Relaxed point defects in K2ZnSnSe4 (I-42m)

Each is one defect in a periodic cell, named by the atoms that it adds and removes. Nearby atoms may have rearranged, and its site needn't be the most stable one. Unless it was free, the lattice is the bulk crystal's, which may come from another functional.

One interstitial Sn atom (K12Se24Sn7Zn6, charge +1, atomic moments summing to 0.7 μB), loosely relaxed in r2SCAN:
49
Lattice="8.1034 8.1034 0 4.0517 4.0517 10.0699 12.1551 -4.0517 -3.3566" pbc="T T T"
Se 13.434 -2.713 -1.69
Se 10.838 2.732 -1.665
Se 9.473 -1.337 -1.631
Se 14.62 1.508 -1.571
K 4.057 0.033 -0.147
Sn 12.44 3.948 -0.123
Zn 8.066 -0.004 -0.019
K 11.982 0.029 0.039
Zn 15.604 -0.009 0.026
K 16.271 4.062 -0.011
K 7.998 4.054 0.056
Sn 20.223 4.151 0.09
Zn 8.084 8.069 0.059
Se 11.317 5.516 1.482
Se 14.866 6.733 1.628
Se 9.306 1.424 1.688
Se 13.644 2.594 1.683
Se 18.791 5.464 1.729
Se 14.649 -1.407 1.781
Se 6.829 6.693 1.796
Se 4.861 2.448 1.864
Zn 12.45 4.032 3.303
K 9.257 4.695 3.275
Sn 16.201 8.007 3.323
K 12.09 0.049 3.384
K 16.199 4.002 3.371
Zn 20.139 4.186 3.436
K 12.053 7.953 3.433
Sn 16.05 -0.128 3.47
Sn 6.574 3.285 3.513
Se 18.796 2.709 4.9
Se 10.969 2.726 4.982
Se 5.211 5.18 4.979
Se 13.582 5.409 5.031
Se 21.575 5.521 4.951
Se 17.577 6.715 5.01
Se 14.833 1.342 5.132
Se 14.724 9.208 5.119
Se 9.438 6.966 5.22
K 8.11 4.08 6.637
K 16.195 4.017 6.74
Sn 12.224 4.07 6.724
Sn 20.078 4.186 6.651
K 20.36 8.086 6.736
Zn 16.348 7.949 6.753
K 12.097 8.088 6.812
Se 17.679 9.422 8.204
Se 10.809 5.403 8.391
Se 13.467 10.754 8.451

Se in place of one K atom (K11Se25Sn6Zn6, charge +1), loosely relaxed in r2SCAN:
48
Lattice="8.1034 8.1034 0 4.0517 4.0517 10.0699 12.1551 -4.0517 -3.3566" pbc="T T T"
Se 14.853 1.403 -1.662
Se 10.697 2.801 -1.624
Se 9.26 -1.501 -1.471
K 12.08 -0.008 -0.581
Zn 16.201 0.074 -0.053
K 4.094 0.002 0.03
K 16.093 4.011 -0.017
Zn 7.998 -0.022 0.124
K 8.082 4.086 0.067
Sn 12.112 4.073 0.05
Zn 8.237 7.995 0.118
Se 1.447 1.32 1.605
Se 17.598 1.423 1.602
Se 19.111 5.493 1.604
Se 14.88 -1.211 1.682
Se 9.391 1.355 1.672
Se 13.501 2.65 1.68
Se 5.404 2.772 1.676
Se 6.826 6.767 1.734
Se 14.8 6.781 1.805
Se 10.867 5.396 1.861
K 16.655 4.299 3.105
K 12.072 -0.002 3.188
Zn 12.08 3.803 3.32
Sn 8.08 0.064 3.437
K 8.098 4.037 3.391
Sn 8.266 8.099 3.356
K 12.194 8.275 3.366
Se 21.607 5.5 5.011
Se 6.696 1.382 5.132
Se 10.752 2.677 5.076
Se 9.586 6.759 5.087
Se 17.479 6.78 5.12
Se 14.804 1.282 5.22
Se 13.69 4.931 5.196
Se 15.472 3.493 5.783
Sn 4.167 4.124 6.644
K 8.101 4.112 6.738
Sn 20.24 4.127 6.7
K 20.107 8.052 6.719
Zn 8.196 8.172 6.685
Zn 16.121 8.093 6.771
K 12.108 8.193 6.794
Sn 11.998 3.875 6.941
Se 6.85 6.815 8.321
Se 17.475 9.458 8.392
Se 13.513 10.868 8.401
Se 10.761 5.429 8.489

Se in place of one K atom (K11Se25Sn6Zn6, charge -1), loosely relaxed in r2SCAN:
48
Lattice="8.1034 8.1034 0 4.0517 4.0517 10.0699 12.1551 -4.0517 -3.3566" pbc="T T T"
Se 9.36 -1.437 -1.6
Se 15 1.391 -1.622
Se 10.833 2.859 -1.626
Se 13.549 5.439 -1.607
K 12.154 0.03 -0.834
K 8.141 4.022 0.041
Sn 4.099 4.051 0.022
Zn 8.114 8.056 0.013
K 4.066 -0.055 0.077
Zn 8.058 -0.055 0.096
K 16.194 4.034 0.116
Sn 12.158 4.115 0.092
Se 1.388 1.244 1.643
Se 9.44 1.298 1.652
Se 5.449 2.687 1.709
Se 13.492 2.682 1.738
Se 18.938 5.334 1.718
Se 6.79 6.711 1.705
Se 10.788 5.379 1.826
Se 14.901 6.723 1.771
K 12.198 -0.076 3.126
Zn 11.972 3.767 3.336
Zn 4.105 4.027 3.36
K 8.101 4.008 3.386
Sn 8.147 8.064 3.379
K 12.196 8.158 3.386
K 16.448 3.764 3.482
Sn 16.261 8.056 3.461
Se 2.734 2.669 4.98
Se 5.428 5.317 5.039
Se 12.91 5.348 5.028
Se 14.867 1.262 5.065
Se 6.81 1.395 5.094
Se 10.702 2.521 5.084
Se 9.457 6.703 5.088
Se 17.842 6.974 5.14
Se 15.2 5.706 5.409
Sn 4.044 3.976 6.726
Zn 8.123 8.031 6.745
K 20.415 8.058 6.738
K 8.066 4.047 6.772
K 12.205 8.079 6.758
Zn 16.255 8.172 6.78
Sn 11.932 3.869 6.874
Se 9.496 9.398 8.347
Se 6.851 6.694 8.448
Se 13.517 10.763 8.427
Se 10.729 5.355 8.539

Se in place of one K atom (K11Se25Sn6Zn6, charge -3), loosely relaxed in r2SCAN:
48
Lattice="8.1034 8.1034 0 4.0517 4.0517 10.0699 12.1551 -4.0517 -3.3566" pbc="T T T"
Se 14.897 1.354 -1.652
Se 13.488 5.375 -1.68
Se 9.091 -1.726 -1.278
K 12.038 -0.129 -0.338
K 8.095 4.03 -0.071
Zn 7.976 -0.057 0.025
K 4.088 -0.021 -0.05
Sn 20.241 4.041 -0.011
Sn 12.055 4.095 -0.016
K 16.145 3.827 0.218
Se 1.374 1.245 1.638
Se 9.412 1.362 1.619
Se 5.438 2.708 1.632
Se 6.789 6.725 1.641
Se 13.419 2.751 1.679
Se 10.692 5.43 1.676
Se 18.906 5.339 1.756
Se 14.77 6.859 1.782
K 12.176 0.079 3.24
K 8.098 4.053 3.342
K 12.074 8.23 3.26
Sn 15.983 -0.068 3.369
Sn 8.102 0.091 3.387
Zn 4.059 4.006 3.352
Zn 12.089 4.162 3.359
K 16.147 4.247 3.684
Se 2.634 2.599 4.817
Se 13.22 5.761 4.754
Se 5.384 5.246 5.038
Se 21.58 5.402 4.968
Se 9.43 6.708 5.02
Se 17.639 6.892 5.023
Se 6.799 1.448 5.104
Se 11.12 2.74 5.142
Se 15.068 1.602 5.241
K 12.14 8.133 6.646
Se 15.382 3.835 6.681
K 8.286 4.033 6.704
Sn 20.239 4.07 6.7
Zn 8.112 8.031 6.696
Zn 16.23 8.103 6.714
K 20.346 8.128 6.744
Sn 12.781 4.038 6.752
Se 11.058 5.394 8.303
Se 14.895 6.757 8.335
Se 6.843 6.701 8.377
Se 13.519 10.723 8.362
Zn 12.251 12.108 10.026

Se in place of one K atom (K11Se25Sn6Zn6, charge -2, atomic moments summing to 0.7 μB), loosely relaxed in r2SCAN:
48
Lattice="8.1034 8.1034 0 4.0517 4.0517 10.0699 12.1551 -4.0517 -3.3566" pbc="T T T"
Se 14.924 1.367 -1.679
Se 13.538 5.411 -1.679
Se 9.033 -1.74 -1.278
K 12.162 0.026 -0.245
K 4.111 -0.003 -0.052
K 8.114 4.062 -0.049
Sn 12.114 4.122 -0.01
Sn 20.24 4.078 -0.042
Zn 8.034 0.003 0.057
K 16.156 3.856 0.303
Se 1.341 1.295 1.571
Se 9.452 1.367 1.634
Se 5.45 2.711 1.611
Se 6.774 6.744 1.627
Se 13.426 2.753 1.7
Se 10.738 5.465 1.652
Se 18.934 5.355 1.754
Se 14.819 6.832 1.762
K 12.082 8.233 3.238
K 12.172 0.031 3.266
Zn 4.106 4.041 3.281
K 8.168 4.048 3.331
Zn 12.104 4.176 3.334
Sn 8.128 0.063 3.389
K 16.11 4.144 3.974
Se 13.264 5.761 4.752
Se 14.903 1.201 4.902
Se 2.714 2.66 4.862
Se 5.471 5.275 4.971
Se 9.441 6.752 4.988
Se 6.82 1.425 5.096
Se 11.016 2.756 5.087
Se 17.621 6.87 5.073
Sn 4.08 3.909 6.615
K 8.278 4.054 6.694
Sn 12.536 4.139 6.678
Sn 20.253 4.061 6.669
Zn 8.127 8.043 6.684
K 12.149 8.125 6.653
K 20.316 8.11 6.729
Zn 16.231 8.12 6.751
Se 14.972 3.612 7.017
Se 9.453 9.441 8.317
Se 10.993 5.423 8.352
Se 6.828 6.697 8.356
Se 14.857 6.832 8.387
Se 13.558 10.737 8.356
Zn 4.07 4.018 9.987

Se in place of one Zn atom (K12Se25Sn6Zn5, charge +2), relaxed in r2SCAN:
48
Lattice="8.1034 8.1034 0 4.0517 4.0517 10.0699 12.1551 -4.0517 -3.3566" pbc="T T T"
Se 9.507 -1.396 -1.68
Se 14.86 1.362 -1.673
Se 10.789 2.749 -1.664
K 4.188 -0.006 0.011
Zn 8.122 -0.046 0.003
K 12.088 0.102 0.013
K 8.092 3.924 0.003
Sn 12.152 4.068 0.029
K 16.11 4.13 0.012
Se 9.43 1.322 1.65
Se 5.414 2.705 1.673
Se 13.51 2.691 1.716
Se 10.787 5.422 1.708
Se 6.807 6.794 1.72
Se 14.882 6.765 1.691
Se 1.407 1.387 1.787
Se 18.887 5.4 1.757
Sn 16.194 -0.003 3.148
K 12.07 -0.042 3.34
Zn 4.05 4.045 3.261
Sn 8.091 0.026 3.388
K 8.199 3.955 3.372
Zn 12.148 4.042 3.354
K 16.229 4.102 3.357
K 12.255 8.019 3.376
Sn 8.145 8.138 3.525
Se 14.828 1.314 4.948
Se 2.689 2.683 4.901
Se 5.414 5.41 4.905
Se 10.855 2.685 5.029
Se 13.516 5.352 4.994
Se 6.722 1.373 5.108
Se 9.468 6.721 5.108
Se 17.538 6.769 5.066
Se 16.223 0.068 6.711
Sn 12.196 4.025 6.72
K 8.168 4.064 6.713
Sn 20.263 4.06 6.703
K 16.2 4.195 6.726
K 12.125 8.009 6.702
Zn 16.184 8.102 6.73
K 20.126 8.098 6.719
Zn 8.077 8.072 6.774
Se 9.448 9.441 8.349
Se 13.448 10.814 8.338
Se 10.839 5.357 8.414
Se 6.736 6.733 8.418
Se 17.512 9.457 8.369

Se in place of one Zn atom (K12Se25Sn6Zn5, charge +1, atomic moments summing to 0.7 μB), relaxed in r2SCAN:
48
Lattice="8.1034 8.1034 0 4.0517 4.0517 10.0699 12.1551 -4.0517 -3.3566" pbc="T T T"
Se 12.055 -3.71 -3.216
Se 9.475 -1.371 -1.651
Se 14.869 1.384 -1.701
Se 10.806 2.719 -1.659
Se 18.982 2.859 -1.662
K 4.035 -0.025 0
Zn 8.099 -0.012 0.011
K 12.101 0.094 0.03
K 8.123 4.082 -0.035
Sn 12.152 4.061 0.033
K 16.134 4.107 0.018
Sn 20.323 4.144 0.201
Se 9.423 1.339 1.648
Se 5.441 2.72 1.635
Se 13.5 2.689 1.725
Se 10.792 5.407 1.726
Se 14.877 6.759 1.676
Se 18.855 5.398 1.805
Se 1.522 1.476 2.009
Zn 4.055 4.051 3.247
K 12.086 -0.054 3.331
K 8.155 3.975 3.361
Zn 12.141 4.03 3.368
K 16.208 4.028 3.364
K 12.272 8.018 3.378
Sn 16.206 8.107 3.374
Se 2.694 2.667 4.83
Se 14.825 1.2 4.871
Se 5.399 5.399 4.875
Se 10.834 2.688 5.043
Se 13.513 5.339 5.011
Se 6.745 1.342 5.09
Se 18.877 2.674 5.075
Se 9.435 6.7 5.121
Se 17.538 6.747 5.068
Sn 4.11 3.928 6.512
K 8.139 4.048 6.704
Sn 12.167 4.036 6.738
K 16.196 4.113 6.744
Sn 20.267 4.066 6.69
K 12.123 8.008 6.684
Zn 16.186 8.089 6.732
K 20.159 8.112 6.707
Zn 8.064 8.056 6.778
Se 13.607 10.664 8.117
Se 9.443 9.44 8.329
Se 10.811 5.38 8.428
Se 17.528 9.437 8.376

K in place of one Se atom (K13Se23Sn6Zn6, charge +1), loosely relaxed in r2SCAN:
48
Lattice="8.1034 8.1034 0 4.0517 4.0517 10.0699 12.1551 -4.0517 -3.3566" pbc="T T T"
Sn 16.273 0.073 -3.256
Se 9.59 -1.337 -1.677
Se 14.811 1.315 -1.597
Se 10.819 2.816 -1.609
K 4.473 -0.081 0.016
Zn 8.247 -0.019 0.042
Zn 16.169 -0.036 0.028
K 16.316 4.056 0.044
K 12.089 0.091 0.121
K 8.169 3.932 0.113
Sn 12.208 4.139 0.057
K 1.079 1.078 0.323
Se 14.798 -1.405 1.615
Se 9.485 1.388 1.713
Se 13.513 2.746 1.735
Se 10.845 5.518 1.725
Se 15 6.754 1.723
Se 5.367 2.66 1.751
Se 18.881 5.387 1.789
Se 6.804 6.797 1.801
Sn 16.153 -0.051 3.28
K 12.092 -0.028 3.396
Sn 8.149 0.061 3.421
K 16.247 4.03 3.388
Zn 12.144 4.075 3.377
K 8.123 4.154 3.411
Sn 8.409 8.4 3.387
K 12.235 8.032 3.471
Se 14.745 1.216 5.016
Se 5.356 5.357 5.005
Se 13.526 5.396 5.003
Se 6.749 1.387 5.092
Se 10.832 2.759 5.068
Se 21.652 5.447 5.086
Se 9.45 6.71 5.134
Se 17.582 6.83 5.132
Zn 8.034 8.019 6.603
K 8.099 4.082 6.742
Sn 12.217 4.071 6.742
K 16.114 4.457 6.723
K 12.116 8.032 6.749
Zn 16.189 8.177 6.754
K 20.133 8.181 6.804
Se 17.578 9.491 8.377
Se 13.37 10.694 8.363
Se 10.923 5.396 8.496
Se 6.854 6.837 8.456
Zn 11.129 11.129 9.503

K in place of one Se atom (K13Se23Sn6Zn6, charge +3), loosely relaxed in r2SCAN:
48
Lattice="8.1034 8.1034 0 4.0517 4.0517 10.0699 12.1551 -4.0517 -3.3566" pbc="T T T"
Se 9.621 -1.359 -1.691
Se 14.8 1.302 -1.597
K 4.472 -0.031 -0.064
Zn 8.23 -0.016 -0.015
Sn 12.151 4.182 0.011
K 16.022 4.185 -0.032
K 12.092 0.163 0.081
K 8.177 3.854 0.051
Sn 4.115 4.114 0.11
Sn 19.491 3.299 0.646
K 1.073 1.04 0.859
Se 9.528 1.333 1.645
Se 14.949 -1.242 1.722
Se 5.368 2.65 1.75
Se 13.491 2.798 1.682
Se 10.793 5.566 1.699
Se 6.627 6.625 1.699
Se 14.968 6.79 1.67
Se 18.846 5.388 1.847
K 8.275 3.88 3.338
Zn 4.018 4.01 3.317
Zn 12.148 4.126 3.336
Sn 8.171 0.044 3.366
K 12.206 0.148 3.389
K 16.146 4.104 3.366
K 12.312 8.026 3.435
Se 5.47 5.467 4.837
Se 6.786 1.393 5.037
Se 10.892 2.756 5.028
Se 13.521 5.437 4.97
Se 17.629 6.816 5.048
Se 14.899 1.332 5.126
Se 21.696 5.491 5.113
Se 9.451 6.714 5.168
K 8.193 4.015 6.708
Sn 12.271 4.063 6.707
Sn 4.169 4.164 6.729
K 16.144 4.458 6.655
K 12.278 8.132 6.74
Zn 16.217 8.162 6.689
K 20.084 8.193 6.749
Zn 8.142 8.142 6.812
Se 17.544 9.508 8.326
Se 10.94 5.408 8.403
Se 14.882 6.873 8.398
Se 6.847 6.821 8.481
Se 13.494 10.825 8.46
Zn 11.237 11.219 9.416

K in place of one Se atom (K13Se23Sn6Zn6, charge -1), relaxed in r2SCAN:
48
Lattice="8.1034 8.1034 0 4.0517 4.0517 10.0699 12.1551 -4.0517 -3.3566" pbc="T T T"
K 13.97 -2.178 -2.349
Se 14.811 1.303 -1.761
Se 13.564 5.369 -1.681
Se 9.494 -1.296 -1.561
Se 10.802 2.818 -1.627
K 4.425 -0.151 -0.081
Sn 20.41 4.211 -0.076
K 8.169 4.098 0.04
Zn 8.156 0.036 0.069
K 11.98 0.112 0.102
K 16.292 3.901 0.055
Sn 12.182 4.118 0.067
Se 5.375 2.644 1.579
Se 9.426 1.425 1.741
Se 13.496 2.698 1.735
Se 6.598 6.563 1.712
Se 14.977 6.721 1.738
Se 10.84 5.438 1.795
Se 18.832 5.374 1.753
Zn 3.922 3.901 3.339
Sn 15.863 -0.234 3.417
K 12.198 -0.03 3.358
K 16.344 3.824 3.388
Zn 12.125 4.01 3.41
K 7.965 4.112 3.407
K 12.29 7.929 3.412
Sn 16.25 8.124 3.428
Se 2.373 2.324 4.242
Se 21.738 5.549 4.898
Se 5.193 5.183 4.998
Se 13.495 5.37 5.014
Se 6.744 1.346 5.106
Se 10.806 2.718 5.108
Se 9.421 6.669 5.074
Se 17.618 6.827 5.126
Se 15.04 1.514 5.476
Zn 8.184 8.177 6.576
K 7.897 4.165 6.714
K 16.057 4.451 6.665
K 12.086 8.175 6.673
Sn 12.182 4.062 6.771
Zn 16.219 8.159 6.75
K 20.35 8.194 6.766
Se 6.934 6.892 8.348
Se 10.884 5.442 8.477
Se 13.609 10.878 8.646
Zn 11.687 11.632 9.916
Sn 8.295 8.285 10.007

K in place of one Se atom (K13Se23Sn6Zn6, charge -3), relaxed in r2SCAN:
48
Lattice="8.1034 8.1034 0 4.0517 4.0517 10.0699 12.1551 -4.0517 -3.3566" pbc="T T T"
Sn 16.578 0.445 -3.259
K 14.112 -2.011 -2.31
Se 10.753 2.807 -1.604
Se 13.58 5.329 -1.645
Se 9.451 -1.333 -1.488
Se 14.507 1.267 -1.505
K 4.353 -0.175 -0.116
K 16.254 3.795 0.037
K 8.076 4.137 -0.034
Zn 8.1 0.007 0.1
K 11.986 0.051 0.149
Sn 12.221 4.015 0.095
Se 9.388 1.409 1.745
Se 5.338 2.405 1.7
Se 18.845 5.36 1.706
Se 6.702 6.62 1.677
Se 10.834 5.39 1.777
Se 14.969 6.662 1.771
Se 13.482 2.643 1.859
Sn 15.692 -0.147 3.239
Zn 3.933 3.882 3.235
K 7.922 4.058 3.347
Sn 8.321 8.31 3.252
K 12.092 -0.018 3.366
K 16.508 3.7 3.407
Zn 12.099 3.993 3.446
K 12.295 7.899 3.396
Sn 16.202 8.123 3.449
Se 2.489 2.303 4.355
Se 21.958 5.758 4.537
Se 5.268 5.186 4.836
Se 13.474 5.351 5.049
Se 9.429 6.676 5.022
Se 17.6 6.811 5.128
Se 6.761 1.338 5.176
Se 10.773 2.706 5.152
Se 15.005 1.62 5.585
K 12.116 8.121 6.623
Zn 8.3 8.287 6.634
K 7.807 4.337 6.686
K 16.063 4.458 6.685
K 20.371 8.107 6.75
Sn 12.176 4.028 6.817
Zn 16.227 8.136 6.791
Se 7.065 7.01 8.373
Se 13.526 10.866 8.427
Se 10.851 5.423 8.5
Zn 11.664 11.656 9.772

K in place of one Se atom (K13Se23Sn6Zn6, charge +2, atomic moments summing to 0.6 μB), loosely relaxed in r2SCAN:
48
Lattice="8.1034 8.1034 0 4.0517 4.0517 10.0699 12.1551 -4.0517 -3.3566" pbc="T T T"
Se 9.615 -1.345 -1.673
Se 14.814 1.315 -1.594
Se 10.823 2.828 -1.62
K 4.511 -0.076 0.004
Zn 8.253 -0.017 0.029
K 16.21 4.069 0.04
Sn 12.186 4.168 0.05
K 12.095 0.162 0.109
K 8.176 3.905 0.092
Sn 4.11 4.112 0.109
Sn 20.285 4.089 0.145
K 1.112 1.087 0.423
Se 14.795 -1.4 1.62
Se 17.524 1.321 1.642
Se 9.494 1.386 1.695
Se 13.493 2.773 1.726
Se 10.824 5.554 1.724
Se 15.025 6.749 1.709
Se 5.373 2.662 1.756
Se 18.875 5.409 1.817
Se 6.752 6.745 1.775
Sn 8.167 0.058 3.409
K 12.117 0.054 3.394
Zn 4.016 4.015 3.389
K 16.196 4.011 3.396
K 8.141 4.063 3.408
Zn 12.134 4.099 3.371
K 12.309 8.027 3.461
Se 14.773 1.228 5.036
Se 13.529 5.399 4.995
Se 6.763 1.382 5.078
Se 10.832 2.775 5.062
Se 17.609 6.822 5.102
Se 9.468 6.72 5.151
Sn 4.015 4.016 6.629
K 8.085 4.036 6.749
Sn 12.242 4.058 6.733
K 16.12 4.478 6.708
Zn 8.076 8.07 6.686
K 12.184 8.052 6.745
Zn 16.197 8.173 6.74
K 20.107 8.198 6.785
Se 6.859 6.832 8.443
Se 17.57 9.494 8.365
Se 13.383 10.713 8.373
Se 10.935 5.398 8.459
Se 9.503 9.503 8.458
Zn 11.154 11.149 9.446

K in place of one Se atom (K13Se23Sn6Zn6, charge -2, atomic moments summing to 0.7 μB), relaxed in r2SCAN:
48
Lattice="8.1034 8.1034 0 4.0517 4.0517 10.0699 12.1551 -4.0517 -3.3566" pbc="T T T"
K 14.067 -2.075 -2.327
Se 13.569 5.348 -1.652
Se 14.664 1.26 -1.618
Se 10.786 2.803 -1.606
Se 9.471 -1.315 -1.529
K 4.382 -0.167 -0.093
K 16.269 3.831 0.038
K 8.122 4.094 0.008
Sn 4.402 4.399 0.044
Zn 8.129 0.014 0.087
K 11.997 0.088 0.112
Sn 12.194 4.074 0.086
Se 9.405 1.412 1.745
Se 5.345 2.481 1.679
Se 18.843 5.364 1.701
Se 6.621 6.562 1.663
Se 13.483 2.686 1.798
Se 10.829 5.416 1.783
Se 14.97 6.688 1.758
Sn 15.786 -0.165 3.326
K 12.123 -0.006 3.347
Zn 3.927 3.858 3.296
Sn 8.293 8.274 3.251
K 16.462 3.779 3.398
Zn 12.107 4.012 3.434
K 7.927 4.075 3.381
K 12.287 7.918 3.411
Sn 16.215 8.127 3.443
Se 2.401 2.299 4.324
Se 21.853 5.699 4.667
Se 5.231 5.191 4.906
Se 13.486 5.362 5.038
Se 9.419 6.668 5.039
Se 10.787 2.719 5.135
Se 17.607 6.823 5.124
Se 6.749 1.339 5.155
Se 15.04 1.571 5.528
Zn 8.243 8.242 6.6
K 7.835 4.283 6.712
K 16.073 4.45 6.669
K 12.097 8.147 6.655
K 20.356 8.159 6.75
Sn 12.178 4.048 6.798
Zn 16.225 8.146 6.777
Se 7.031 6.99 8.384
Se 10.864 5.426 8.493
Se 13.557 10.839 8.514
Zn 11.658 11.615 9.814

K in place of one Zn atom (K13Se24Sn6Zn5, charge -1), loosely relaxed in r2SCAN:
48
Lattice="8.1034 8.1034 0 4.0517 4.0517 10.0699 12.1551 -4.0517 -3.3566" pbc="T T T"
Se 9.464 -1.36 -1.668
Se 14.855 1.36 -1.667
Se 13.646 -2.553 -1.294
Se 18.757 2.564 -1.263
K 4.005 -0.023 0
Zn 8.105 -0.024 0.002
K 12.16 0.035 0.036
Sn 4.067 4.067 0.024
K 8.123 4.101 0.001
Sn 12.155 4.069 -0.019
K 16.164 4.054 0.038
Sn 20.26 4.064 0.099
Se 9.452 1.333 1.615
Se 5.421 2.697 1.674
Se 13.483 2.728 1.688
Se 10.788 5.415 1.694
Se 14.871 6.747 1.654
Se 18.897 5.412 1.806
Sn 8.123 -0.006 3.341
K 12.134 -0.033 3.331
Zn 12.147 4.042 3.342
K 16.253 4.053 3.333
Zn 4.039 4.036 3.356
K 8.111 4.023 3.388
K 12.183 8.102 3.387
Se 14.671 1.525 4.65
Se 6.773 1.33 5.028
Se 2.702 2.699 4.977
Se 10.814 2.72 5.031
Se 5.381 5.382 4.964
Se 13.489 5.385 4.996
Se 9.466 6.746 5.148
Se 17.564 6.747 5.057
Sn 4.044 4.043 6.659
K 16.198 4.001 6.715
K 8.11 4.1 6.681
Sn 12.162 4.059 6.72
Zn 8.1 8.098 6.749
K 12.121 8.078 6.682
Zn 16.193 8.099 6.688
K 20.317 8.112 6.718
Se 13.701 10.607 7.966
Se 17.538 9.448 8.324
Se 10.819 5.386 8.443
Se 6.762 6.757 8.432
Se 14.867 6.765 8.361
Se 9.462 9.455 8.392
K 12.176 12.127 10.05

K in place of one Sn atom (K13Se24Sn5Zn6, charge -2, atomic moments summing to 0.7 μB), loosely relaxed in r2SCAN:
48
Lattice="8.1034 8.1034 0 4.0517 4.0517 10.0699 12.1551 -4.0517 -3.3566" pbc="T T T"
Se 18.742 2.556 -2.322
Se 13.607 -2.59 -2.05
Se 9.432 -1.348 -1.673
Se 14.844 1.356 -1.659
Se 10.814 2.695 -1.631
Se 13.471 5.414 -1.646
K 12.15 -0.229 -0.012
K 4.005 0.011 -0.01
Zn 16.189 -0.015 -0.05
K 8.147 3.996 -0.016
K 16.335 4.091 0.013
Zn 8.139 -0.069 0.077
Sn 12.157 4.046 0.053
Se 9.454 1.333 1.711
Se 5.403 2.697 1.683
Se 13.514 2.712 1.73
Se 10.79 5.391 1.742
Se 14.844 6.758 1.746
Se 18.792 5.573 2.01
Sn 16.224 0.019 3.305
K 8.008 7.924 3.289
K 12.153 -0.027 3.377
K 8.118 4.128 3.377
Zn 12.153 4.054 3.397
K 16.288 4.082 3.384
K 11.984 8.112 3.359
Sn 16.25 8.065 3.419
Se 14.854 1.381 4.939
Se 5.402 5.4 4.92
Se 2.716 2.714 4.985
Se 13.506 5.389 5.037
Se 6.756 1.358 5.066
Se 10.812 2.72 5.058
Se 21.598 5.399 5.063
Se 17.518 6.79 5.217
Se 9.678 6.601 5.386
Zn 8.122 8.091 6.504
Zn 16.257 0.057 6.693
K 16.201 4.015 6.693
Sn 20.213 4.017 6.696
K 8.122 4.116 6.74
K 12.149 8.115 6.737
K 20.194 8.177 6.689
Sn 12.094 4.133 6.758
Zn 16.154 8.143 6.772
Se 6.815 6.811 8.27
Se 13.538 10.803 8.294
Se 10.839 5.356 8.598

Zn in place of one Se atom (K12Se23Sn6Zn7, charge +2), relaxed in r2SCAN:
48
Lattice="8.1034 8.1034 0 4.0517 4.0517 10.0699 12.1551 -4.0517 -3.3566" pbc="T T T"
Se 9.535 -1.337 -1.638
Se 10.832 2.815 -1.616
Se 14.823 1.303 -1.529
Se 18.663 2.46 -1.518
Sn 20.401 4.199 -0.638
K 4.373 -0.103 0.092
Zn 8.216 -0.024 0.061
Zn 16.212 0.008 0.085
K 12.13 0.232 0.074
Zn 0.833 0.822 0.112
K 8.137 3.813 0.138
Sn 12.198 4.136 0.071
K 16.206 4.1 0.07
Sn 3.926 3.925 0.15
Se 19.106 5.539 1.259
Se 9.485 1.364 1.732
Se 5.353 2.664 1.826
Se 13.568 2.775 1.751
Se 10.84 5.476 1.752
Se 15.023 6.746 1.758
Se 14.795 -1.403 1.855
Zn 21.03 4.83 2.532
K 12.086 0.151 3.431
K 8.165 4.075 3.434
Zn 12.174 4.087 3.393
K 16.553 4.15 3.381
K 12.401 8.045 3.424
Sn 8.151 0.066 3.46
Se 9.594 6.96 4.607
Se 13.569 5.366 5.019
Se 6.785 1.437 5.137
Se 10.815 2.793 5.077
Se 5.338 5.337 5.136
Se 17.603 6.806 5.136
Se 14.839 1.169 5.37
Zn 23.075 6.871 6.225
K 8.228 4.381 6.737
Sn 4.035 4.029 6.844
Sn 12.225 4.069 6.754
K 16.1 4.342 6.787
K 12.264 7.986 6.758
Zn 16.208 8.18 6.772
K 20.011 8.177 6.852
Se 9.309 9.297 8.377
Se 17.528 9.534 8.393
Se 10.891 5.404 8.487
Se 13.33 10.788 8.722
Se 6.415 6.404 8.951

Zn in place of one Se atom (K12Se23Sn6Zn7, charge -2), relaxed in r2SCAN:
48
Lattice="8.1034 8.1034 0 4.0517 4.0517 10.0699 12.1551 -4.0517 -3.3566" pbc="T T T"
Se 14.915 1.482 -1.801
Se 13.545 5.43 -1.677
Se 9.492 -1.311 -1.575
Se 10.819 2.806 -1.646
K 4.138 0.05 -0.041
Zn 0.186 0.169 0.033
K 11.958 0.177 0.031
K 16.355 3.906 0.019
Sn 12.171 4.152 0.045
K 8.157 4.26 -0.011
Zn 8.132 0.031 0.064
Sn 20.284 4.154 0.062
Se 5.537 2.763 1.541
Se 6.805 6.801 1.56
Se 9.413 1.408 1.734
Zn 1.519 1.513 1.672
Se 13.484 2.711 1.7
Se 14.936 6.734 1.703
Se 10.837 5.433 1.811
Se 18.737 5.359 1.896
Zn 4.043 4.042 3.23
K 12.19 -0.065 3.342
K 16.239 3.823 3.366
Zn 12.15 4.007 3.413
K 7.937 4.207 3.375
K 12.33 7.913 3.382
Sn 16.242 8.091 3.418
Se 2.397 2.395 3.786
Se 5.174 5.168 5.05
Se 13.535 5.35 5.045
Se 6.741 1.333 5.091
Se 10.815 2.714 5.095
Se 17.591 6.806 5.145
Se 14.889 1.46 5.162
Se 9.394 6.621 5.175
Sn 20.356 4.154 6.645
K 7.93 4.091 6.711
K 16.245 4.115 6.676
Zn 8.064 8.063 6.678
K 12.075 8.128 6.683
K 20.458 8.164 6.711
Sn 3.702 3.686 6.802
Sn 12.175 4.056 6.774
Zn 16.231 8.159 6.752
Se 9.5 9.497 8.231
Se 6.801 6.787 8.441
Se 10.873 5.426 8.485
Se 13.656 10.838 8.501
